Relaxed structures from a DFT study of interstitial H in amorphous InGaZnO4

They can include metastable forms and reference structures, such as a clean host or a free molecule. Learned potentials proposed many of the starting structures, and made any amorphous part.

A periodic cell (24 Ga, 1 H, 24 In, 96 O and 24 Zn atoms, charge -1), relaxed in r2SCAN:
169
Lattice="12.9229 0 0 0 12.9229 0 0 0 12.9229" pbc="T T T"
O 5.774 0.704 0.081
Ga 11.242 1.923 0.105
O 9.745 2.954 0.127
O 8.537 8.336 0.085
Ga 6.999 5.028 0.177
Ga 12.751 10.71 0.399
O 1.614 4.023 0.645
O 8.815 5.497 0.629
In 3.796 0.465 0.686
O 11.248 9.824 0.835
O 10.951 0.142 0.979
Ga 9.678 7.093 1.011
Ga 3.412 4.194 1.142
O 6.506 10.536 1.061
O 8.153 0.218 1.161
In 6.785 8.461 1.212
O 4.694 8.231 1.281
O 3.478 11.144 1.292
O 6.83 3.8 1.618
Ga 0.155 0.669 1.697
O 12.139 2.334 1.71
O 0.449 11.754 1.711
Zn 6.619 1.17 1.819
Ga 1.775 6.954 1.757
O 2.071 0.894 1.934
In 9.164 3.843 1.926
In 12.835 4.369 1.949
O 3.256 5.897 2.095
Ga 5.192 11.108 2.155
Ga 9.569 12.872 2.263
O 5.018 12.895 2.507
O 10.408 7.591 2.588
O 2.138 8.592 2.556
Zn 2.207 11.787 2.613
O 3.705 3.341 2.755
O 0.421 6.275 2.775
O 7.261 7.286 2.781
Zn 10.659 9.564 2.777
O 10.959 4.433 2.92
Ga 3.951 8.501 2.913
O 9.686 11.283 3.107
O 9.612 1.472 3.354
Ga 6.689 3.713 3.518
O 12.787 0.779 3.622
O 4.646 10.078 3.569
O 6.554 1.855 3.689
In 2.131 2.239 3.66
O 8.434 4.187 3.815
Zn 3.84 5.091 3.769
Zn 10.939 6.191 3.845
In 11.44 2.422 3.876
O 0.529 3.498 3.865
Zn 1.088 9.343 4.004
O 12.215 10.005 4.076
Ga 6.281 6.762 4.184
Zn 5.099 0.693 4.346
O 5.696 5.004 4.291
O 4.517 7.432 4.277
Zn 8.312 10.902 4.425
O 1.817 11.252 4.378
Zn 1.015 6.331 4.682
In 12.705 12.015 4.709
O 3.295 1.128 4.836
Zn 8.226 1.351 4.776
O 9.463 9.298 4.888
Zn 5.949 10.392 4.983
O 2.769 5.519 5.357
O 9.753 6.298 5.406
O 12.365 5.728 5.535
O 1.631 8.092 5.461
Zn 9.259 4.226 5.615
Ga 8.774 7.82 5.7
Zn 11.059 9.892 5.688
O 4.987 12.158 5.705
O 6.991 7.364 5.753
O 8.139 12.537 5.777
O 11.097 3.014 5.861
Zn 0 3.902 5.922
Zn 3.459 7.357 5.863
H 2.548 10.012 5.905
O 7.948 2.8 6.021
In 2.856 12.41 6.018
O 11.076 11.899 6.101
O 1.757 3.018 6.383
O 0.787 12.804 6.509
Ga 2.913 4.376 6.795
O 2.514 10.321 6.825
Zn 11.052 6.088 6.91
O 5.936 9.905 6.922
Zn 6.514 12.032 6.916
Zn 0.998 8.8 7.149
O 4.588 3.777 7.277
O 12.228 9.661 7.258
In 9.427 12.429 7.445
O 8.777 8.349 7.501
O 9.772 4.698 7.622
O 4.118 7.781 7.642
Ga 7.739 2.245 7.705
Zn 4.189 9.854 7.706
In 1.035 1.65 7.84
In 6.633 8.097 7.777
O 2.989 0.642 7.906
O 6.331 1.036 7.922
In 12.387 11.729 7.857
O 12.8 3.529 8.136
O 9.318 1.441 8.237
In 10.846 2.852 8.197
O 2.324 5.396 8.249
In 4.515 1.991 8.341
O 11.431 7.196 8.385
O 12.085 0.878 8.591
Zn 5.783 4.643 8.592
O 6.914 6.183 8.647
In 10.417 9.05 8.599
O 7.638 11.805 8.622
O 10.453 11.185 8.79
O 7.484 3.586 8.937
Ga 8.516 5.165 8.886
Ga 2.976 7.022 8.877
O 1.43 8.069 8.944
Zn 0.809 4.672 9.27
O 4.09 10.855 9.33
O 0.886 11.692 9.509
Ga 12.712 7.495 9.643
Ga 6.533 12.912 9.717
O 6.287 8.691 9.868
In 2.926 12.565 9.851
O 4.723 3.546 9.984
O 4.805 0.766 10.084
O 1.56 1.463 10.1
Zn 8.304 10.764 10.142
O 10.365 3.645 10.205
O 9.09 8.986 10.288
O 3.789 6.529 10.446
O 11.927 8.991 10.382
O 12.815 5.915 10.54
O 8.97 5.993 10.46
Ga 5.242 10.061 10.531
In 12.626 0.405 10.58
Zn 0.422 10.242 10.636
O 7.43 1.155 10.806
O 1.896 4.306 10.941
Ga 3.72 4.734 10.908
In 7.67 7.522 10.981
O 6.458 11.395 10.981
In 8.835 2.583 11.108
O 10.61 1.026 11.366
In 10.711 5.33 11.48
In 5.649 2.233 11.574
O 12.037 11.574 11.747
O 7.103 3.747 11.789
O 4.072 9.316 11.765
O 2.905 12.282 11.925
In 1.747 2.445 11.994
In 10.334 9.174 11.997
O 9.077 11.162 11.951
Ga 0.867 5.423 12.174
Ga 10.376 12.329 12.265
O 1.216 9.893 12.392
O 0.123 1.288 12.528
O 6.369 6.742 12.502
In 4.123 7.216 12.486
O 10.862 7.159 12.485
O 4.314 5.022 12.641
Ga 2.928 10.528 12.557
O 3.686 2.426 12.709
O 12.215 4.652 12.798
O 1.839 6.867 12.822
Zn 7.216 11.988 12.788

A periodic cell (24 Ga, 1 H, 24 In, 96 O and 24 Zn atoms, charge -1), relaxed in HSE06:
169
Lattice="12.9229 0 0 0 12.9229 0 0 0 12.9229" pbc="T T T"
O 5.77 0.719 0.089
Ga 11.234 1.907 0.118
O 8.525 8.343 0.079
O 9.727 2.916 0.167
Ga 7.012 5.039 0.17
Ga 12.767 10.706 0.38
O 1.599 4.024 0.645
O 8.835 5.504 0.603
In 3.8 0.459 0.674
O 11.272 9.812 0.807
O 10.951 0.131 0.982
Ga 9.681 7.106 0.987
Ga 3.387 4.226 1.149
O 6.478 10.516 1.064
O 8.152 0.181 1.176
In 6.779 8.458 1.215
O 4.694 8.202 1.275
O 3.481 11.152 1.28
O 6.858 3.848 1.625
Ga 0.157 0.662 1.695
O 12.143 2.327 1.705
O 0.467 11.757 1.677
Zn 6.62 1.124 1.837
Ga 1.758 6.949 1.761
O 2.073 0.893 1.922
In 9.166 3.878 1.917
In 12.829 4.358 1.95
O 3.239 5.903 2.111
Ga 5.18 11.093 2.175
Ga 9.575 12.847 2.27
O 5.006 12.883 2.506
O 10.416 7.583 2.562
O 2.13 8.578 2.559
Zn 2.208 11.787 2.607
O 3.694 3.356 2.743
O 0.42 6.253 2.779
O 7.251 7.283 2.769
Zn 10.684 9.56 2.769
O 10.963 4.42 2.914
Ga 3.944 8.476 2.903
O 9.683 11.251 3.086
O 9.629 1.423 3.378
Ga 6.709 3.71 3.514
O 12.761 0.754 3.605
In 2.146 2.237 3.62
O 4.59 10.063 3.564
O 6.549 1.857 3.684
O 0.533 3.46 3.85
O 8.459 4.15 3.811
Zn 3.857 5.095 3.778
Zn 10.921 6.181 3.833
In 11.434 2.402 3.864
Zn 1.107 9.361 4.015
O 12.237 10.036 4.076
Ga 6.29 6.767 4.185
Zn 5.086 0.687 4.347
O 5.718 5.004 4.28
O 4.521 7.42 4.273
Zn 8.276 10.84 4.36
O 1.822 11.277 4.383
Zn 1.012 6.332 4.693
In 12.727 12.029 4.732
O 3.278 1.145 4.83
Zn 8.227 1.346 4.784
O 9.499 9.276 4.888
Zn 5.946 10.384 4.958
O 2.77 5.507 5.365
O 9.761 6.289 5.408
O 1.627 8.097 5.465
Zn 9.282 4.199 5.618
O 12.383 5.709 5.559
O 7.01 7.373 5.744
Ga 8.792 7.818 5.698
Zn 11.068 9.93 5.678
O 4.964 12.172 5.727
O 11.099 3.003 5.842
O 8.149 12.553 5.803
Zn 12.914 3.873 5.905
Zn 3.453 7.353 5.858
H 2.559 10.049 5.9
O 7.947 2.802 6.024
In 2.857 12.44 6.029
O 11.1 11.924 6.111
O 1.73 3.023 6.432
O 0.796 12.811 6.529
Ga 2.895 4.373 6.808
O 2.52 10.342 6.821
Zn 11.059 6.079 6.913
O 5.923 9.897 6.932
Zn 6.528 12.019 6.896
Zn 1.006 8.826 7.152
O 4.56 3.766 7.296
O 12.233 9.683 7.262
In 9.431 12.443 7.436
O 8.789 8.356 7.495
O 9.784 4.695 7.645
O 4.083 7.784 7.644
Ga 7.739 2.248 7.706
Zn 4.182 9.852 7.717
In 6.659 8.115 7.768
O 2.988 0.662 7.924
O 6.331 1.053 7.935
In 1.025 1.645 7.869
In 12.385 11.737 7.867
O 9.328 1.453 8.219
In 10.834 2.861 8.237
O 12.778 3.496 8.187
O 2.312 5.398 8.259
In 4.522 1.991 8.356
O 11.433 7.218 8.373
O 12.091 0.861 8.617
Zn 5.777 4.645 8.578
O 6.908 6.191 8.6
In 10.418 9.058 8.594
O 7.642 11.827 8.626
O 10.438 11.181 8.761
O 7.474 3.603 8.915
Ga 8.498 5.176 8.875
Ga 2.96 7.022 8.882
O 1.418 8.068 8.946
Zn 0.801 4.672 9.274
O 4.086 10.85 9.348
O 0.893 11.698 9.507
Ga 12.701 7.503 9.639
Ga 6.543 0.002 9.717
O 6.305 8.692 9.869
In 2.934 12.567 9.851
O 4.716 3.551 9.997
O 4.812 0.767 10.084
O 1.561 1.455 10.115
Zn 8.32 10.78 10.133
O 10.338 3.647 10.244
O 9.099 8.995 10.284
O 8.956 6.006 10.445
O 11.926 9.001 10.376
O 12.804 5.924 10.536
O 3.766 6.526 10.452
Ga 5.258 10.062 10.529
In 12.639 0.406 10.593
Zn 0.432 10.24 10.625
O 7.426 1.181 10.799
Ga 3.704 4.732 10.915
O 1.881 4.305 10.953
In 7.683 7.539 10.989
O 6.47 11.399 10.977
In 8.825 2.591 11.159
O 10.617 1.027 11.381
In 10.708 5.35 11.463
In 5.642 2.231 11.575
O 12.051 11.584 11.742
O 7.093 3.739 11.804
O 4.095 9.316 11.77
O 9.101 11.161 11.943
O 2.93 12.277 11.915
In 1.745 2.448 11.997
In 10.334 9.186 11.985
Ga 0.853 5.428 12.176
Ga 10.392 12.328 12.266
O 10.839 7.175 12.449
O 1.235 9.902 12.375
O 0.122 1.302 12.525
O 6.374 6.738 12.487
In 4.124 7.217 12.476
Ga 2.946 10.529 12.549
O 4.287 5.033 12.645
O 3.674 2.411 12.693
O 12.197 4.689 12.809
O 1.829 6.858 12.832
Zn 7.216 11.959 12.801

A periodic cell (24 Ga, 24 In, 96 O and 24 Zn atoms), relaxed in r2SCAN:
168
Lattice="12.9229 0 0 0 12.9229 0 0 0 12.9229" pbc="T T T"
O 5.774 0.699 0.094
Ga 11.228 1.942 0.064
O 9.703 2.932 0.118
O 8.55 8.325 0.086
Ga 6.949 5.009 0.187
Ga 12.761 10.718 0.356
In 3.784 0.469 0.675
O 1.616 4.023 0.655
O 8.742 5.507 0.675
O 11.297 9.779 0.809
O 10.928 0.162 0.921
Ga 9.68 7.062 1.003
O 6.531 10.513 1.047
Ga 3.405 4.185 1.174
In 6.802 8.436 1.215
O 8.108 0.155 1.264
O 4.721 8.2 1.271
O 3.465 11.11 1.29
O 6.794 3.767 1.629
Ga 0.133 0.683 1.665
O 12.106 2.338 1.689
O 0.417 11.768 1.675
Zn 6.591 1.182 1.835
Ga 1.788 6.943 1.785
O 2.054 0.905 1.915
In 9.146 3.85 1.908
In 12.822 4.361 1.937
O 3.283 5.893 2.13
Ga 5.187 11.105 2.079
Ga 9.609 12.863 2.238
O 4.999 12.868 2.508
O 10.416 7.561 2.58
O 2.186 8.577 2.582
Zn 2.174 11.821 2.563
Zn 10.787 9.499 2.735
O 3.679 3.316 2.792
O 0.429 6.25 2.776
O 7.265 7.335 2.839
O 10.939 4.421 2.907
Ga 3.99 8.431 2.899
O 9.955 11.302 3.089
O 9.62 1.386 3.421
Ga 6.667 3.701 3.526
O 4.855 9.986 3.487
O 12.747 0.753 3.593
O 6.51 1.839 3.719
In 2.102 2.198 3.697
O 8.431 4.104 3.82
Zn 3.829 5.057 3.805
In 11.425 2.411 3.868
O 0.502 3.466 3.858
Zn 10.92 6.166 3.856
Zn 1.264 9.367 4.122
O 12.298 9.898 4.08
Ga 6.276 6.774 4.217
Zn 5.03 0.69 4.34
O 5.701 5.014 4.304
O 1.786 11.277 4.308
O 4.527 7.475 4.35
In 12.634 11.956 4.629
Zn 0.987 6.331 4.697
Zn 8.199 1.375 4.777
Zn 9.233 11.229 4.831
O 3.225 1.019 4.852
O 9.577 9.294 4.97
Zn 5.288 10.221 5.252
O 2.764 5.503 5.372
O 9.708 6.307 5.408
O 12.312 5.699 5.497
O 1.608 8.027 5.498
Zn 9.248 4.201 5.62
Ga 8.767 7.845 5.735
Zn 11.299 9.59 5.719
O 5.007 12.134 5.683
O 6.971 7.464 5.758
O 8.146 12.487 5.815
O 11.077 2.997 5.859
Zn 12.912 3.887 5.902
Zn 3.414 7.358 5.905
O 7.919 2.781 6.045
O 10.948 11.767 6.025
In 2.777 12.266 6.019
O 1.75 2.999 6.351
O 0.684 12.774 6.447
Ga 2.91 4.349 6.795
Zn 11.035 6.072 6.897
O 2.589 10.376 6.872
Zn 6.495 12.007 6.943
O 5.913 9.931 6.993
Zn 1.239 9.027 7.152
O 4.583 3.728 7.272
O 12.319 9.617 7.323
O 8.748 8.364 7.537
O 9.75 4.682 7.606
In 9.424 12.436 7.57
Ga 7.708 2.235 7.729
O 4.166 7.757 7.677
In 1.016 1.618 7.792
In 6.598 8.073 7.81
Zn 4.102 9.829 7.823
In 12.384 11.701 7.822
O 2.95 0.608 7.885
O 6.32 0.997 7.921
O 12.808 3.514 8.12
In 10.849 2.849 8.181
O 9.3 1.451 8.252
In 4.483 1.946 8.33
O 2.344 5.369 8.256
O 11.4 7.164 8.385
O 12.06 0.857 8.55
Zn 5.759 4.607 8.607
O 6.89 6.147 8.616
In 10.414 9.028 8.624
O 7.642 11.784 8.654
O 10.501 11.163 8.8
Ga 8.497 5.16 8.868
Ga 2.995 6.99 8.892
O 1.484 8.075 8.939
O 7.482 3.568 8.968
Zn 0.827 4.64 9.27
O 4.152 10.885 9.402
O 0.874 11.697 9.494
Ga 12.754 7.498 9.561
Ga 6.517 12.895 9.742
In 2.905 12.55 9.842
O 6.321 8.694 9.898
O 4.709 3.52 9.983
O 4.792 0.753 10.084
O 1.546 1.465 10.085
O 10.379 3.638 10.184
Zn 8.253 10.711 10.189
O 9.101 8.972 10.309
O 8.97 5.977 10.44
O 11.938 8.959 10.36
In 12.624 0.408 10.549
O 12.844 5.93 10.51
O 3.811 6.498 10.46
Ga 5.265 10.046 10.587
Zn 0.416 10.228 10.598
O 7.427 1.152 10.805
Ga 3.733 4.707 10.936
O 1.903 4.304 10.95
In 7.693 7.501 11.015
O 6.473 11.393 11.017
In 8.81 2.619 11.081
O 10.611 1.038 11.318
In 10.777 5.352 11.382
In 5.638 2.218 11.573
O 12.031 11.567 11.712
O 7.075 3.744 11.79
O 4.077 9.296 11.785
O 2.9 12.278 11.927
In 1.736 2.444 11.99
In 10.361 9.152 11.994
O 9.08 11.159 11.963
Ga 0.879 5.429 12.172
Ga 10.379 12.339 12.206
O 1.217 9.889 12.355
O 0.109 1.291 12.512
O 6.363 6.735 12.504
O 10.85 7.126 12.472
In 4.12 7.197 12.488
Ga 2.921 10.519 12.541
O 3.677 2.417 12.701
O 4.331 4.997 12.672
O 12.222 4.637 12.761
O 1.858 6.856 12.846
Zn 7.246 11.982 12.809
